Relaxed point defects in Al2GeS (I-42d)

Each is one defect in a periodic cell, named by the atoms that it adds and removes. Nearby atoms may have rearranged, and its site needn't be the most stable one. Unless it was free, the lattice is the bulk crystal's, which may come from another functional.

One S vacancy (Al24Ge12S11), loosely relaxed in r2SCAN:
47
Lattice="2.7814 -8.3443 -5.6588 2.7814 8.3443 -5.6588 8.3443 -2.7814 5.6588" pbc="T T T"
Ge 5.511 -2.757 -8.551
Al 6.923 -1.355 -7.143
Al 4.176 1.396 -7.134
Al 4.178 -4.108 -7.045
Ge 8.303 -2.717 -5.66
S 5.575 5.52 -5.663
S 5.591 -5.51 -5.643
Ge 2.933 -2.606 -5.577
Ge 8.196 2.583 -5.592
Al 4.208 -6.949 -4.299
Al 12.498 -4.139 -4.316
Al 9.736 -1.336 -4.267
Al 4.484 -1.082 -4.301
Al 6.626 1.067 -4.322
Al 6.979 -4.119 -4.18
Al 4.162 4.158 -4.247
S 5.588 -8.326 -2.886
Ge 2.833 -5.57 -2.867
S 11.095 -2.76 -2.892
Ge 8.37 -5.547 -2.79
S 5.582 -2.791 -2.769
Ge 2.821 -0.012 -2.796
Ge 8.292 -0.022 -2.834
S 11.12 2.741 -2.824
S 5.508 2.784 -2.831
Ge 8.336 5.548 -2.828
Al 9.751 -9.737 -1.439
Al 6.942 -6.944 -1.407
Al 4.209 -4.223 -1.398
Al 9.762 -4.157 -1.378
Al 1.428 -1.451 -1.432
Al 6.972 -1.432 -1.364
Al 4.16 1.426 -1.38
Al 9.697 1.356 -1.427
Al 6.893 4.188 -1.448
Ge 0.046 0.001 -0.06
S 8.411 -8.309 -0.011
Ge 11.112 -0.059 0.023
Ge 5.567 0.013 -0.001
S 8.316 2.8 -0.021
S 8.305 -2.845 0.062
Al 9.815 -6.887 1.41
Al 6.847 -4.288 1.432
Al 4.187 -1.402 1.4
Al 6.942 1.402 1.426
Al 9.724 -1.436 1.467
S 8.355 0.03 2.843

One S vacancy (Al24Ge12S11, charge +1, atomic moments summing to 0.5 μB), loosely relaxed in r2SCAN:
47
Lattice="2.7814 -8.3443 -5.6588 2.7814 8.3443 -5.6588 8.3443 -2.7814 5.6588" pbc="T T T"
Ge 5.482 -2.755 -8.556
Al 7.055 -1.475 -7.255
Al 4.149 1.427 -7.127
Al 4.172 -4.107 -7.036
S 5.586 -5.496 -5.634
Ge 8.329 -2.737 -5.63
Ge 2.929 -2.592 -5.582
S 5.589 5.506 -5.644
Ge 8.209 2.424 -5.5
Al 6.373 1.005 -4.379
Al 4.25 -6.972 -4.294
Al 12.487 -4.11 -4.306
Al 9.762 -1.313 -4.287
Al 6.968 -4.131 -4.174
Al 4.423 -1.093 -4.25
Al 4.135 4.164 -4.248
Ge 8.312 0.146 -2.964
S 5.65 -8.362 -2.916
S 11.08 -2.733 -2.878
Ge 2.883 -5.608 -2.842
Ge 8.348 -5.543 -2.766
Ge 2.774 0.004 -2.776
S 11.153 2.74 -2.82
S 5.479 2.792 -2.841
Ge 8.357 5.536 -2.827
S 5.575 -2.807 -2.74
Al 6.902 4.179 -1.451
Al 9.783 -9.747 -1.443
Al 6.983 -7.007 -1.387
Al 9.746 -4.143 -1.37
Al 1.428 -1.46 -1.41
Al 6.946 -1.362 -1.437
Al 4.131 1.45 -1.393
Al 9.703 1.413 -1.42
Al 4.205 -4.248 -1.328
S 8.469 -8.319 0.003
S 8.278 -2.806 0.011
Ge 11.076 -0.056 0.026
Ge 0.059 0.004 -0.038
Ge 5.581 0.062 -0.031
S 8.317 2.818 -0.007
Al 9.868 -6.883 1.436
Al 6.863 -4.29 1.427
Al 4.253 -1.417 1.367
Al 6.937 1.424 1.443
Al 9.684 -1.433 1.467
S 8.349 0.043 2.846
